Relaxed structures from a DFT study of interstitial H in amorphous In-Ga-Zn oxide (In:Ga:Zn = 1:2:1)

They can include metastable forms and reference structures, such as a clean host or a free molecule. Learned potentials proposed many of the starting structures, and made any amorphous part.

A periodic cell (Ga36HIn18O99Zn18, charge +1), relaxed in r2SCAN:
172
Lattice="13.0268 0 0 0 13.0268 0 0 0 13.0268" pbc="T T T"
Ga 3.374 8.232 0.046
O 8.49 12.918 0.132
O 12.845 3.823 0.197
Ga 1.431 2.912 0.428
Ga 10.372 8.075 0.37
O 8.121 5.403 0.534
O 6.979 2.537 0.624
O 4.829 9.132 0.607
O 10.197 9.939 0.641
Ga 8.592 1.577 0.696
O 12.368 8.484 0.734
Ga 11.973 10.352 0.712
Ga 12.957 0.5 0.894
Ga 11.27 3.142 0.938
O 0.269 11.701 0.933
Zn 8.771 11.238 1.057
Ga 1.443 5.977 1.167
O 1.568 1.327 1.402
O 2.265 4.321 1.417
O 4.221 2.356 1.506
O 2.916 7.09 1.509
O 7.351 9.914 1.637
O 11.717 1.572 1.804
Ga 9.116 5.572 2.029
O 9.701 7.357 2.011
O 10.604 4.473 2.1
In 3.518 0.483 2.427
Ga 3.765 3.977 2.426
O 5.523 4.518 2.434
Zn 5.67 8.986 2.351
O 0.229 6.238 2.464
O 8.539 1.723 2.561
O 6.921 7.489 2.634
Ga 8.389 8.622 2.622
In 6.433 2.345 2.666
O 12.032 10.184 2.75
O 2.972 11.546 2.713
O 9.652 11.931 2.734
Zn 12.669 8.157 2.752
O 5.604 0.342 2.892
H 0.991 0.767 3.006
In 0.942 11.067 2.97
Ga 2.736 7.835 3.188
O 1.355 9.007 3.221
Ga 6.446 5.87 3.294
O 4.241 8.756 3.542
O 0.4 0.217 3.567
O 8.155 5.139 3.625
In 11.807 5.268 3.609
Ga 9.179 0.397 3.662
Zn 11.956 1.655 3.712
Ga 10.508 10.616 3.705
O 9.238 9.353 4.045
O 3.188 3.929 4.213
O 12.523 3.42 4.253
O 3.104 1.017 4.373
Ga 6.062 12.537 4.465
O 12.051 7.154 4.564
In 3.465 10.355 4.562
O 10.665 0.69 4.71
O 6.075 2.689 4.699
O 2.375 6.777 4.663
O 7.778 0.143 4.835
O 5.533 6.284 4.788
O 5.508 10.851 4.806
Zn 1.357 3.736 4.92
O 1.58 11.133 5.097
Zn 4.231 2.347 5.173
Zn 3.787 5.526 5.171
Ga 8.613 4.595 5.401
O 11.197 10.98 5.416
In 1.506 0.215 5.474
O 10.435 5.06 5.466
Ga 0.708 6.987 5.464
O 8.62 2.809 5.734
Ga 7.144 1.647 5.865
O 5.604 0.363 6.099
O 1.085 2.213 6.081
Zn 11.777 3.6 6.116
O 0.591 5.215 6.079
Zn 10.804 6.957 6.088
Ga 11.193 12.985 6.343
O 3.715 9.189 6.421
Ga 6.117 6.447 6.516
O 0.507 8.433 6.523
In 5.958 9.891 6.628
In 0.161 10.457 6.617
O 7.581 5.374 6.776
In 9.812 10.163 6.769
O 12.951 12.581 6.801
O 9.474 8.142 6.855
O 7.786 10.826 7.017
O 11.224 1.789 7.061
O 4.033 2.356 7.143
O 4.409 5.757 7.061
Zn 3.262 7.373 7.279
O 2.657 0.159 7.369
O 6.27 8.013 7.432
Ga 4.468 0.49 7.492
Zn 9.368 2.29 7.473
Ga 2.166 2.171 7.555
O 9.992 12.217 7.552
O 7.693 1.163 7.683
Ga 8.188 12.4 7.924
O 12.27 3.968 8.029
Ga 0.819 5.036 8.04
O 1.621 6.706 8.141
O 11.396 6.744 8.12
O 11.718 9.775 8.083
Ga 3.327 9.899 8.147
O 2.247 3.863 8.245
O 4.887 10.915 8.174
Zn 4.297 4.183 8.305
O 1.658 10.571 8.269
Zn 12.971 8.033 8.413
Ga 12.296 2.163 8.557
Ga 9.859 7.746 8.614
O 9.252 3.701 8.732
Zn 10.756 5.024 8.866
O 0.981 1.624 8.964
O 6.012 3.471 8.954
In 7.505 4.931 9.005
In 1.414 12.529 8.981
O 3.662 8.3 9.076
O 4.883 0.416 9.256
Zn 5.611 7.95 9.355
O 8.956 6.445 9.511
O 7.593 12.142 9.64
O 9.704 9.245 9.73
Zn 6.019 11.013 9.739
In 6.496 1.654 9.774
O 11.178 1.757 9.933
O 12.669 12.196 9.87
O 3.568 5.039 10.041
In 11.409 10.551 10.016
O 0.75 5.046 10.101
O 6.178 6.251 10.062
In 2.235 6.84 10.203
Zn 2.131 3.69 10.319
O 0.415 7.964 10.341
O 6.562 9.208 10.506
In 9.604 2.882 10.762
O 10.781 4.625 10.794
Ga 11.735 0.326 10.941
O 8.186 1.359 10.887
O 2.423 12.364 10.886
Ga 8.37 9.195 10.988
O 10.335 12.142 11.026
Ga 4.166 12.934 10.974
O 7.946 4.275 11.164
Ga 4.852 5.664 11.156
Ga 8.535 12.519 11.293
O 5.178 11.513 11.455
O 5.028 1.416 11.614
In 9.184 5.996 11.61
In 12.487 5.357 11.699
O 3.782 7.09 11.702
O 12.562 10.2 11.822
Zn 1.379 11.11 11.934
O 2.58 2.886 12.021
O 8.093 10.75 11.971
Ga 0.377 8.409 12.147
O 12.723 1.044 12.243
O 8.774 7.959 12.261
O 5.25 4.362 12.433
O 1.024 6.545 12.508
O 10.992 6.57 12.524
O 1.983 9.317 12.548
Ga 4.344 2.721 12.644
In 6.211 10.151 12.611
Ga 7.07 4.134 12.791
O 9.859 2.662 12.91

A periodic cell (Ga36HIn18O99Zn18, charge +1), relaxed in HSE06:
172
Lattice="13.0268 0 0 0 13.0268 0 0 0 13.0268" pbc="T T T"
Ga 3.372 8.22 0.038
O 8.504 12.916 0.117
O 12.841 3.819 0.198
Ga 1.429 2.913 0.44
Ga 10.372 8.08 0.351
O 8.142 5.382 0.526
O 6.984 2.536 0.625
O 4.832 9.122 0.572
O 10.209 9.94 0.618
Ga 8.592 1.568 0.693
O 12.369 8.482 0.743
Ga 11.98 10.344 0.728
Ga 12.951 0.5 0.907
Ga 11.269 3.138 0.939
O 0.231 11.708 0.982
Zn 8.777 11.232 1.052
Ga 1.445 5.976 1.181
O 1.561 1.33 1.41
O 2.267 4.321 1.426
O 4.212 2.346 1.499
O 2.905 7.102 1.516
O 7.342 9.902 1.609
O 11.721 1.582 1.814
Ga 9.117 5.569 2.027
O 9.692 7.349 1.975
O 10.615 4.487 2.094
Zn 5.654 8.958 2.319
In 3.502 0.48 2.437
Ga 3.767 3.964 2.426
O 5.52 4.507 2.429
O 0.232 6.23 2.476
O 8.523 1.691 2.554
O 6.909 7.47 2.602
Ga 8.373 8.606 2.584
In 6.428 2.315 2.653
O 2.946 11.558 2.733
Zn 12.669 8.155 2.76
O 12.02 10.171 2.77
O 9.632 11.903 2.753
O 5.58 0.333 2.889
H 0.987 0.762 3.021
In 0.923 11.068 2.988
Ga 2.724 7.852 3.191
O 1.347 9.018 3.224
Ga 6.445 5.857 3.28
O 4.225 8.781 3.526
O 0.401 0.224 3.588
O 8.16 5.151 3.623
In 11.81 5.266 3.61
Ga 9.169 0.376 3.664
Zn 11.951 1.655 3.722
Ga 10.488 10.583 3.717
O 9.222 9.314 4.007
O 3.19 3.935 4.209
O 12.513 3.43 4.263
O 3.098 1.017 4.373
Ga 6.041 12.551 4.471
O 12.057 7.132 4.574
In 3.459 10.36 4.568
O 10.651 0.685 4.709
O 6.072 2.671 4.67
O 2.372 6.798 4.669
O 7.758 0.147 4.826
O 5.547 6.281 4.777
O 5.484 10.874 4.838
Zn 1.353 3.733 4.921
O 1.579 11.133 5.105
Zn 4.229 2.349 5.169
Zn 3.791 5.544 5.15
Ga 8.61 4.609 5.402
O 11.172 10.958 5.427
In 1.514 0.209 5.479
O 10.427 5.071 5.468
Ga 0.708 6.985 5.48
O 8.601 2.828 5.739
Ga 7.144 1.651 5.852
O 5.59 0.39 6.094
O 1.096 2.205 6.072
Zn 11.773 3.623 6.124
O 0.606 5.214 6.091
Zn 10.801 6.967 6.096
Ga 11.189 12.99 6.339
O 3.71 9.199 6.42
Ga 6.118 6.452 6.505
O 0.473 8.432 6.529
In 5.969 9.906 6.633
In 0.164 10.456 6.627
O 7.58 5.384 6.777
In 9.831 10.18 6.822
O 12.944 12.571 6.782
O 9.496 8.167 6.882
O 4.414 5.761 7.043
O 7.798 10.832 7.017
O 11.217 1.798 7.058
O 4.018 2.376 7.142
Zn 3.275 7.378 7.283
O 2.664 0.174 7.375
O 6.259 8.023 7.407
Ga 4.468 0.531 7.494
Zn 9.354 2.297 7.472
Ga 2.151 2.172 7.556
O 9.993 12.234 7.551
O 7.69 1.16 7.667
Ga 8.189 12.408 7.921
O 12.273 3.972 8.039
Ga 0.827 5.033 8.051
O 1.625 6.703 8.138
O 11.394 6.746 8.14
O 11.727 9.802 8.111
Ga 3.338 9.9 8.143
O 4.907 10.885 8.19
O 2.236 3.847 8.275
Zn 4.297 4.193 8.298
O 1.675 10.588 8.253
Zn 12.969 8.03 8.427
Ga 12.28 2.167 8.552
Ga 9.866 7.744 8.632
O 9.253 3.699 8.746
O 0.954 1.602 8.936
Zn 10.761 5.022 8.893
O 6.022 3.477 8.952
In 7.513 4.929 9.009
In 1.413 12.53 8.969
O 3.666 8.302 9.073
O 4.918 0.415 9.244
Zn 5.626 7.954 9.344
O 8.964 6.434 9.516
O 7.622 12.128 9.636
Zn 6.043 11.014 9.749
In 6.492 1.676 9.784
O 9.723 9.233 9.756
O 11.183 1.756 9.94
O 12.707 12.175 9.918
O 3.573 5.051 10.03
O 6.174 6.244 10.046
In 11.419 10.552 10.043
O 0.75 5.067 10.112
In 2.245 6.853 10.189
Zn 2.137 3.72 10.34
O 0.454 7.979 10.347
O 6.573 9.204 10.511
In 9.606 2.876 10.768
O 10.784 4.611 10.822
O 2.45 12.348 10.85
Ga 11.751 0.327 10.942
O 8.185 1.36 10.867
Ga 8.375 9.193 10.998
O 10.347 12.148 11.009
Ga 4.184 12.931 10.956
Ga 4.856 5.665 11.148
O 7.956 4.277 11.165
Ga 8.548 12.516 11.283
O 5.198 11.528 11.463
O 5.011 1.432 11.591
In 9.191 5.996 11.608
In 12.491 5.351 11.707
O 3.77 7.071 11.702
O 12.573 10.187 11.832
Zn 1.399 11.066 11.857
O 2.576 2.899 12.035
O 8.091 10.75 11.966
Ga 0.376 8.392 12.16
O 12.711 1.042 12.26
O 8.762 7.947 12.26
O 5.259 4.355 12.417
O 11.013 6.633 12.436
O 1.008 6.536 12.53
O 1.987 9.303 12.539
Ga 4.339 2.723 12.643
In 6.214 10.153 12.604
Ga 7.075 4.129 12.787
O 9.858 2.652 12.916

A periodic cell (Ga36HIn18O99Zn18, charge -1), relaxed in r2SCAN:
172
Lattice="13.0268 0 0 0 13.0268 0 0 0 13.0268" pbc="T T T"
O 12.027 8.991 0.024
O 8.483 12.924 0.143
O 12.773 3.603 0.201
Ga 10.394 8.11 0.256
O 4.972 8.778 0.343
H 10.697 11.577 0.39
Ga 1.455 2.939 0.505
O 8.063 5.496 0.637
Ga 8.533 1.581 0.703
O 6.991 2.648 0.681
Ga 11.795 10.624 0.862
O 0.441 11.556 0.944
Ga 11.241 2.963 1.02
Ga 1.373 6.002 1.243
Zn 8.585 11.162 1.16
Ga 0.115 0.392 1.305
O 1.727 1.329 1.352
O 2.867 7.078 1.437
O 4.237 2.489 1.526
O 9.602 9.198 1.525
O 6.796 10.53 1.469
O 2.122 4.327 1.63
O 11.694 1.415 1.854
Ga 9.128 5.287 2.094
O 10.554 4.151 2.234
Zn 5.837 9.033 2.178
O 13.001 6.367 2.329
In 3.523 0.584 2.417
O 5.466 4.675 2.441
Ga 3.732 4.048 2.499
O 8.57 1.753 2.559
O 3.103 11.589 2.616
In 6.491 2.518 2.745
O 7.169 7.612 2.745
O 11.998 10.075 2.693
O 9.588 11.914 2.771
O 5.636 0.528 2.88
O 9.978 6.724 2.872
In 1.067 11.025 2.932
Ga 8.902 8.239 2.968
Zn 12.623 8.175 2.971
Ga 2.811 7.873 3.1
O 1.36 8.974 3.155
Ga 6.48 5.981 3.285
O 4.325 8.794 3.323
O 0.355 0.012 3.361
O 7.986 4.871 3.617
In 11.655 5.346 3.613
Ga 9.281 0.469 3.663
Zn 12.172 1.599 3.742
Ga 10.526 10.652 3.686
O 12.531 3.467 4.258
O 3.239 3.932 4.309
O 9.364 9.371 4.341
Ga 6.18 12.604 4.344
O 3.186 0.992 4.397
In 3.693 10.472 4.357
O 2.385 6.711 4.479
O 5.758 10.874 4.58
O 12.156 7.191 4.71
O 7.872 0.193 4.821
O 10.74 0.757 4.754
O 6.131 2.734 4.786
O 5.553 6.397 4.777
Zn 1.365 3.78 4.979
O 1.719 11.097 5.012
Zn 4.292 2.324 5.216
Zn 3.815 5.599 5.2
In 1.483 0.191 5.274
Ga 8.587 4.55 5.404
O 11.244 11.045 5.364
O 10.423 4.993 5.497
Ga 0.845 6.999 5.488
O 8.649 2.786 5.822
Ga 7.179 1.611 5.911
O 1.061 2.145 6.015
O 5.674 0.31 6.054
Zn 11.79 3.429 6.108
O 0.625 5.274 6.115
Zn 10.866 6.825 6.175
O 3.93 9.452 6.189
Ga 11.259 12.895 6.336
Ga 6.165 6.538 6.495
In 6.019 9.978 6.482
In 9.783 10.019 6.51
In 0.338 10.413 6.525
O 0.868 8.403 6.618
O 0.013 12.529 6.696
O 7.596 5.409 6.754
O 9.511 8.031 6.859
O 7.859 10.839 6.935
O 4.507 5.75 7.078
O 11.231 1.634 7.222
O 4.142 2.235 7.169
O 2.655 0.149 7.302
Ga 2.259 2.144 7.431
O 6.393 8.116 7.355
Ga 4.51 0.238 7.466
Zn 9.415 2.283 7.535
O 10.127 12.03 7.638
O 7.789 1.081 7.71
O 2.342 3.946 7.812
Zn 3.33 7.02 7.871
O 11.86 9.734 7.902
Ga 3.403 9.969 7.89
O 12.299 3.82 7.987
Ga 0.821 4.927 8.023
O 4.904 11.182 7.984
Ga 8.305 12.32 7.952
Zn 4.333 4.043 8.247
O 11.414 6.714 8.174
O 1.74 10.619 8.212
O 1.566 6.599 8.424
Zn 13.019 8.043 8.431
Ga 9.885 7.766 8.639
Ga 12.37 1.96 8.7
O 9.293 3.729 8.771
O 6.119 3.488 8.874
Zn 10.907 4.947 8.868
O 3.856 8.508 8.913
In 1.442 12.55 8.94
O 1.226 1.832 9.037
In 7.536 5.002 8.967
O 4.933 0.477 9.242
Zn 5.739 8.035 9.281
O 12.477 12.916 9.374
O 8.84 6.582 9.547
O 9.743 9.412 9.535
In 11.332 11.001 9.472
Zn 5.973 11.098 9.629
O 7.665 12.076 9.649
In 6.548 1.683 9.707
O 6.03 6.235 9.904
O 3.477 4.713 10.004
O 0.597 4.74 10.155
O 11.425 2.097 10.301
Zn 1.994 3.352 10.253
O 0.177 7.798 10.39
O 6.623 9.329 10.404
In 1.853 6.444 10.543
In 9.581 2.958 10.806
O 10.69 4.804 10.809
Ga 8.433 9.364 10.83
O 2.422 12.62 10.816
Ga 4.181 0.038 10.934
O 8.206 1.382 10.855
O 10.355 12.309 10.865
Ga 4.733 5.579 10.997
O 12.892 10.715 10.981
Ga 11.77 0.446 11.059
O 7.916 4.355 11.209
O 5.126 11.57 11.329
Ga 8.56 12.537 11.322
O 5.06 1.504 11.624
In 9.14 6.055 11.641
O 3.61 6.953 11.551
Ga 0.346 9.065 11.675
In 12.341 5.258 11.895
O 9.011 8.084 12.014
O 8.205 10.758 12.006
Zn 1.085 11.88 12.019
O 2.573 2.948 12.094
O 12.953 0.516 12.406
O 5.226 4.436 12.404
O 0.991 6.216 12.525
O 1.967 9.291 12.472
In 6.12 10.277 12.554
Ga 4.338 2.789 12.664
Ga 7.016 4.242 12.833
O 9.856 2.603 12.908
Ga 3.328 8.178 12.928
O 10.789 6.338 13.007

A periodic cell (Ga36HIn18O99Zn18, charge -1), relaxed in HSE06:
172
Lattice="13.0268 0 0 0 13.0268 0 0 0 13.0268" pbc="T T T"
O 12.024 8.993 0.022
O 8.478 12.93 0.122
O 12.777 3.597 0.197
Ga 10.396 8.109 0.24
O 4.969 8.798 0.328
H 10.694 11.569 0.401
Ga 1.466 2.948 0.484
O 8.079 5.485 0.649
Ga 8.533 1.577 0.696
O 6.998 2.652 0.682
Ga 11.796 10.615 0.876
Ga 11.245 2.962 1.014
O 0.429 11.561 0.965
Ga 1.377 6.009 1.244
Zn 8.577 11.169 1.151
Ga 0.119 0.396 1.285
O 1.725 1.337 1.332
O 2.852 7.106 1.436
O 4.23 2.487 1.505
O 9.603 9.176 1.517
O 6.791 10.53 1.456
O 2.141 4.335 1.605
O 11.708 1.419 1.843
Ga 9.131 5.279 2.11
O 10.564 4.151 2.228
Zn 5.836 9.024 2.163
O 13.012 6.356 2.342
In 3.499 0.591 2.418
O 5.472 4.668 2.437
O 8.556 1.731 2.55
Ga 3.742 4.041 2.483
O 3.083 11.607 2.631
In 6.48 2.484 2.726
O 7.167 7.598 2.735
O 11.988 10.07 2.704
O 9.574 11.904 2.774
O 5.606 0.524 2.873
O 9.984 6.714 2.877
In 1.056 11.041 2.944
Ga 8.899 8.224 2.954
Zn 12.636 8.168 2.994
Ga 2.802 7.899 3.095
O 1.355 8.997 3.153
Ga 6.484 5.97 3.282
O 4.313 8.82 3.312
O 0.37 0.028 3.368
O 7.996 4.888 3.634
In 11.656 5.341 3.609
Ga 9.266 0.455 3.66
Zn 12.159 1.591 3.734
Ga 10.509 10.637 3.68
O 12.522 3.47 4.268
O 3.241 3.938 4.287
O 9.348 9.357 4.327
Ga 6.154 12.621 4.346
O 3.17 1.002 4.389
In 3.684 10.483 4.355
O 2.392 6.739 4.473
O 5.734 10.898 4.596
O 10.724 0.751 4.746
O 12.181 7.151 4.726
O 7.849 0.197 4.808
O 6.131 2.716 4.755
O 5.562 6.389 4.773
Zn 1.365 3.761 4.957
O 1.715 11.101 5.016
Zn 4.291 2.321 5.213
Zn 3.814 5.612 5.172
In 1.485 0.19 5.275
Ga 8.583 4.56 5.418
O 11.204 11.038 5.36
O 10.419 4.995 5.5
Ga 0.866 6.988 5.505
O 8.633 2.8 5.838
Ga 7.178 1.614 5.901
O 1.084 2.146 6.016
O 5.655 0.337 6.05
Zn 11.773 3.424 6.111
O 0.722 5.259 6.136
Zn 10.872 6.826 6.182
O 3.927 9.486 6.187
Ga 11.247 12.88 6.323
Ga 6.151 6.531 6.494
In 6.006 9.987 6.477
In 9.751 10.027 6.489
O 0.867 8.402 6.62
In 0.359 10.416 6.551
O 0.002 12.521 6.66
O 7.585 5.412 6.766
O 9.534 8.052 6.867
O 7.843 10.841 6.926
O 4.487 5.746 7.066
O 11.222 1.632 7.213
O 4.12 2.256 7.165
O 2.659 0.15 7.318
O 6.376 8.12 7.327
Ga 2.245 2.123 7.448
Ga 4.509 0.253 7.47
Zn 9.398 2.276 7.545
O 10.113 12.022 7.62
O 7.781 1.071 7.697
Zn 3.326 7.02 7.889
O 11.887 9.741 7.918
Ga 3.416 9.983 7.893
Ga 8.302 12.318 7.945
O 12.294 3.825 7.986
O 2.313 3.88 7.994
Ga 0.819 4.922 8.039
O 4.915 11.188 7.989
O 11.418 6.715 8.178
O 1.759 10.637 8.214
Zn 4.337 4.055 8.264
O 1.567 6.586 8.441
Zn 0.002 8.043 8.442
Ga 9.898 7.77 8.641
Ga 12.354 1.955 8.688
O 9.287 3.722 8.786
O 6.127 3.497 8.891
Zn 10.899 4.949 8.885
O 3.872 8.517 8.9
O 1.183 1.778 9.029
In 7.545 5.002 8.98
In 1.44 12.551 8.957
O 4.948 0.488 9.239
Zn 5.757 8.043 9.267
O 12.469 12.868 9.364
O 8.88 6.555 9.54
O 9.751 9.401 9.55
In 11.339 10.98 9.481
Zn 5.985 11.102 9.636
O 7.681 12.068 9.642
In 6.544 1.697 9.717
O 6.057 6.25 9.918
O 3.501 4.776 10.024
Zn 2.01 3.38 10.21
O 0.588 4.749 10.176
O 11.401 2.058 10.28
O 0.212 7.805 10.399
O 6.632 9.333 10.399
In 1.857 6.435 10.559
O 8.209 1.381 10.831
In 9.584 2.95 10.811
O 10.7 4.78 10.827
Ga 8.434 9.363 10.836
O 2.436 12.613 10.815
Ga 4.189 0.043 10.928
O 10.357 12.286 10.863
Ga 11.775 0.417 11.04
Ga 4.752 5.624 11.018
O 12.89 10.705 10.992
O 7.932 4.359 11.225
O 5.138 11.585 11.335
Ga 8.567 12.532 11.309
O 5.054 1.52 11.608
In 9.158 6.046 11.637
O 3.603 6.976 11.564
Ga 0.35 9.064 11.686
In 12.348 5.248 11.903
O 9.017 8.07 11.999
O 8.196 10.756 12.002
Zn 1.096 11.859 12.022
O 2.576 2.957 12.069
O 12.949 0.491 12.392
O 5.239 4.447 12.402
O 0.984 6.215 12.533
O 1.964 9.317 12.482
Ga 4.335 2.806 12.646
In 6.118 10.293 12.553
Ga 7.024 4.248 12.841
O 9.858 2.595 12.909
Ga 3.323 8.203 12.93
O 10.8 6.344 12.984

A periodic cell (Ga36In18O99Zn18), relaxed in r2SCAN:
171
Lattice="13.0268 0 0 0 13.0268 0 0 0 13.0268" pbc="T T T"
Ga 3.404 8.203 0.035
O 12.852 3.738 0.089
O 8.511 12.956 0.1
Ga 1.465 2.898 0.374
Ga 10.411 8.075 0.38
O 7.017 2.563 0.596
O 8.099 5.474 0.556
O 12.378 8.472 0.634
O 4.925 9.034 0.58
Ga 8.626 1.605 0.696
O 10.216 9.955 0.661
Ga 12.004 10.343 0.69
Ga 11.295 3.178 0.951
Zn 8.794 11.267 1.023
O 0.34 11.602 0.996
Ga 1.473 5.975 1.142
Ga 0.054 0.436 1.285
O 1.708 1.327 1.301
O 2.264 4.304 1.395
O 4.278 2.388 1.482
O 2.976 7.035 1.512
O 7.388 9.97 1.688
O 11.738 1.628 1.815
Ga 9.151 5.633 2.015
O 10.608 4.495 2.106
O 9.712 7.436 2.062
In 3.417 0.504 2.428
Ga 3.787 4.005 2.386
O 5.543 4.563 2.405
O 0.22 6.208 2.418
Zn 5.695 9.027 2.357
O 8.533 1.735 2.552
In 6.399 2.322 2.615
O 6.957 7.554 2.731
Zn 12.695 8.114 2.692
Ga 8.409 8.693 2.675
O 12.042 10.066 2.727
O 3.007 11.528 2.747
O 9.738 12.006 2.685
O 5.548 0.343 2.863
In 0.957 11.02 2.988
Ga 2.777 7.815 3.169
O 1.372 8.955 3.218
Ga 6.475 5.892 3.284
O 0.307 0.051 3.381
O 4.263 8.756 3.539
O 8.19 5.176 3.618
In 11.824 5.242 3.626
Ga 10.595 10.689 3.631
Ga 9.214 0.439 3.661
Zn 12.075 1.556 3.724
O 9.228 9.517 4.117
O 12.524 3.389 4.244
O 3.201 3.929 4.176
O 3.092 1.033 4.382
Ga 6.041 12.537 4.421
In 3.458 10.357 4.547
O 2.398 6.745 4.626
O 12.066 7.131 4.554
O 6.085 2.683 4.655
O 7.776 0.13 4.784
O 10.662 0.749 4.76
O 5.549 6.261 4.784
O 5.502 10.849 4.777
Zn 1.367 3.734 4.883
Zn 4.243 2.355 5.135
O 1.578 11.112 5.114
Zn 3.802 5.51 5.159
In 1.405 0.215 5.301
Ga 8.63 4.598 5.383
Ga 0.737 6.987 5.426
O 11.229 10.982 5.373
O 10.458 5.022 5.479
O 8.608 2.811 5.728
Ga 7.145 1.63 5.826
O 1.025 2.201 6.027
O 5.604 0.365 6.062
Zn 11.798 3.5 6.106
O 0.621 5.219 6.057
Zn 10.86 6.913 6.107
O 3.707 9.177 6.42
In 9.57 10.13 6.359
Ga 11.182 12.953 6.36
Ga 6.122 6.444 6.509
O 0.581 8.422 6.494
In 5.864 9.871 6.608
In 0.137 10.434 6.606
O 7.6 5.384 6.76
O 9.509 8.142 6.805
O 12.951 12.574 6.787
O 7.677 10.838 6.939
O 4.413 5.757 7.048
O 4.032 2.373 7.102
O 11.192 1.726 7.178
O 2.633 0.186 7.276
Zn 3.253 7.354 7.302
Ga 4.442 0.501 7.437
O 6.279 8.013 7.421
Ga 2.145 2.16 7.475
Zn 9.34 2.295 7.467
O 9.949 12.084 7.453
O 7.701 1.131 7.648
Ga 8.185 12.359 7.896
O 12.261 3.959 8
Ga 0.815 5.034 8.018
O 11.418 6.762 8.091
O 11.83 9.698 8.137
O 2.241 3.857 8.179
O 1.619 6.699 8.173
Ga 3.297 9.885 8.159
O 4.849 10.912 8.172
Zn 4.301 4.164 8.268
O 1.644 10.574 8.255
Zn 13.021 8.054 8.416
Ga 12.297 2.183 8.626
Ga 9.917 7.838 8.578
O 9.267 3.706 8.733
Zn 10.76 5.061 8.829
O 0.998 1.651 8.934
O 6.047 3.501 8.909
In 1.401 12.547 8.886
In 7.537 4.972 8.983
O 3.662 8.292 9.078
O 4.901 0.43 9.195
Zn 5.611 7.964 9.351
O 8.993 6.506 9.467
O 7.599 12.117 9.615
In 6.503 1.675 9.721
O 9.706 9.301 9.715
Zn 5.996 11.032 9.712
O 12.683 12.272 9.888
O 3.58 5.007 10.003
O 6.197 6.263 10.037
In 11.419 10.602 9.952
O 0.74 5.008 10.087
O 11.336 1.884 10.151
In 2.214 6.792 10.249
Zn 2.131 3.654 10.256
O 0.391 7.919 10.368
O 6.569 9.229 10.498
O 8.215 1.381 10.807
In 9.616 2.934 10.769
O 10.788 4.702 10.754
O 2.405 12.498 10.796
Ga 4.151 12.98 10.917
Ga 11.731 0.34 11.045
Ga 8.382 9.238 10.974
O 10.313 12.186 10.956
Ga 4.867 5.643 11.111
O 7.966 4.321 11.172
Ga 8.523 12.548 11.263
O 5.172 11.562 11.422
O 5.062 1.443 11.554
In 9.203 6.034 11.585
In 12.488 5.407 11.704
O 3.809 7.052 11.684
O 12.561 10.295 11.797
Zn 0.956 11.788 11.931
O 2.617 2.896 11.97
O 8.079 10.779 11.98
Ga 0.482 8.558 12.1
O 8.858 7.999 12.221
O 12.887 0.518 12.415
O 5.274 4.37 12.408
O 1.065 6.517 12.483
Ga 4.373 2.726 12.615
O 2.068 9.306 12.581
In 6.177 10.184 12.573
O 10.932 6.426 12.716
Ga 7.085 4.184 12.806
O 9.899 2.672 12.901
